Relaxed structures: Fr2MoOCl5

In Fr2MoOCl5, every Cl atom was replaced by Br or I. Each began in the structure of Fr2MoOCl5, and the atoms and the lattice relaxed within its symmetry.

Fr2MoOCl5 (I4mm), spin-polarized, relaxed in PBEsol+U (VASP):
{"group": "I4mm", "cell": {"a": 7.267, "c": 10.376}, "sites": [["Cl", "2a", 0, 0, 0.4743], ["Cl", "8c", 0.2335, 0.2335, 0.2502], ["Fr", "4b", 0, 0.5, 0.499], ["Mo", "2a", 0, 0, 0.2312], ["O", "2a", 0, 0, 0.067]]}

Fr2MoOCl5 (I4mm), spin-polarized, relaxed in HISS (our DFT code):
{"group": "I4mm", "cell": {"a": 7.417, "c": 10.562}, "sites": [["Cl", "2a", 0, 0, 0.4717], ["Cl", "8c", 0.2272, 0.2272, 0.2497], ["Fr", "4b", 0, 0.5, 0.4984], ["Mo", "2a", 0, 0, 0.23], ["O", "2a", 0, 0, 0.0741]]}

Fr2MoOBr5 (I4mm), spin-polarized, relaxed in PBEsol (our DFT code):
{"group": "I4mm", "cell": {"a": 7.542, "c": 10.797}, "sites": [["Br", "2a", 0, 0, 0.4809], ["Br", "8c", 0.2376, 0.2376, 0.2487], ["Fr", "4b", 0, 0.5, 0.4982], ["Mo", "2a", 0, 0, 0.2274], ["O", "2a", 0, 0, 0.0717]]}

Fr2MoOBr5 (I4mm), spin-polarized, relaxed in r2SCAN (our DFT code):
{"group": "I4mm", "cell": {"a": 7.691, "c": 11.0}, "sites": [["Br", "2a", 0, 0, 0.4794], ["Br", "8c", 0.2353, 0.2353, 0.2479], ["Fr", "4b", 0, 0.5, 0.4979], ["Mo", "2a", 0, 0, 0.2282], ["O", "2a", 0, 0, 0.076]]}

Fr2MoOBr5 (I4mm), spin-polarized, relaxed in HISS (our DFT code):
{"group": "I4mm", "cell": {"a": 7.737, "c": 10.973}, "sites": [["Br", "2a", 0, 0, 0.4781], ["Br", "8c", 0.2322, 0.2322, 0.2478], ["Fr", "4b", 0, 0.5, 0.4976], ["Mo", "2a", 0, 0, 0.2281], ["O", "2a", 0, 0, 0.0785]]}

Fr2MoOI5 (I4mm), spin-polarized, not the ground state, relaxed in PBEsol (our DFT code):
{"group": "I4mm", "cell": {"a": 8.042, "c": 11.385}, "sites": [["Fr", "4b", 0, 0.5, 0.4975], ["I", "2a", 0, 0, 0.4896], ["I", "8c", 0.2408, 0.2408, 0.247], ["Mo", "2a", 0, 0, 0.223], ["O", "2a", 0, 0, 0.0757]]}

Fr2MoOI5 (I4mm), spin-polarized, not the ground state, relaxed in r2SCAN (our DFT code):
{"group": "I4mm", "cell": {"a": 8.276, "c": 11.653}, "sites": [["Fr", "4b", 0, 0.5, 0.4967], ["I", "2a", 0, 0, 0.4877], ["I", "8c", 0.2374, 0.2374, 0.2458], ["Mo", "2a", 0, 0, 0.225], ["O", "2a", 0, 0, 0.0818]]}

Fr2MoOI5 (I4mm), spin-polarized, not the ground state, relaxed in PBEsol+U (VASP):
{"group": "I4mm", "cell": {"a": 8.112, "c": 11.298}, "sites": [["Fr", "4b", 0, 0.5, 0.4966], ["I", "2a", 0, 0, 0.4892], ["I", "8c", 0.2417, 0.2417, 0.2463], ["Mo", "2a", 0, 0, 0.2268], ["O", "2a", 0, 0, 0.0768]]}

Fr2MoOI5 (I4mm), spin-polarized, not the ground state, relaxed in HISS (our DFT code):
{"group": "I4mm", "cell": {"a": 8.271, "c": 11.619}, "sites": [["Fr", "4b", 0, 0.5, 0.496], ["I", "2a", 0, 0, 0.4861], ["I", "8c", 0.2359, 0.2359, 0.2457], ["Mo", "2a", 0, 0, 0.2256], ["O", "2a", 0, 0, 0.0846]]}

Fr2MoOBr5 (I4mm), held on the lattice of Fr2MoOCl5, spin-polarized, relaxed in HSE06 (our DFT code):
{"group": "I4mm", "cell": {"a": 7.494, "c": 10.685}, "sites": [["Br", "2a", 0, 0, 0.4833], ["Br", "8c", 0.2392, 0.2392, 0.2486], ["Fr", "4b", 0, 0.5, 0.4978], ["Mo", "2a", 0, 0, 0.2266], ["O", "2a", 0, 0, 0.0713]]}

Fr2MoOBr5 (I4mm), held on the lattice of Fr2MoOCl5, spin-polarized, relaxed in PBEsol (our DFT code):
{"group": "I4mm", "cell": {"a": 7.255, "c": 10.389}, "sites": [["Br", "2a", 0, 0, 0.4878], ["Br", "8c", 0.2455, 0.2455, 0.2495], ["Fr", "4b", 0, 0.5, 0.4986], ["Mo", "2a", 0, 0, 0.2253], ["O", "2a", 0, 0, 0.063]]}

Fr2MoOBr5 (I4mm), held on the lattice of Fr2MoOCl5, spin-polarized, relaxed in r2SCAN (our DFT code):
{"group": "I4mm", "cell": {"a": 7.359, "c": 10.582}, "sites": [["Br", "2a", 0, 0, 0.4861], ["Br", "8c", 0.2441, 0.2441, 0.2489], ["Fr", "4b", 0, 0.5, 0.4983], ["Mo", "2a", 0, 0, 0.2258], ["O", "2a", 0, 0, 0.0672]]}

Fr2MoOBr5 (I4mm), held on the lattice of Fr2MoOCl5, spin-polarized, relaxed in HISS (our DFT code):
{"group": "I4mm", "cell": {"a": 7.414, "c": 10.579}, "sites": [["Br", "2a", 0, 0, 0.4847], ["Br", "8c", 0.241, 0.241, 0.2485], ["Fr", "4b", 0, 0.5, 0.4978], ["Mo", "2a", 0, 0, 0.2263], ["O", "2a", 0, 0, 0.0708]]}
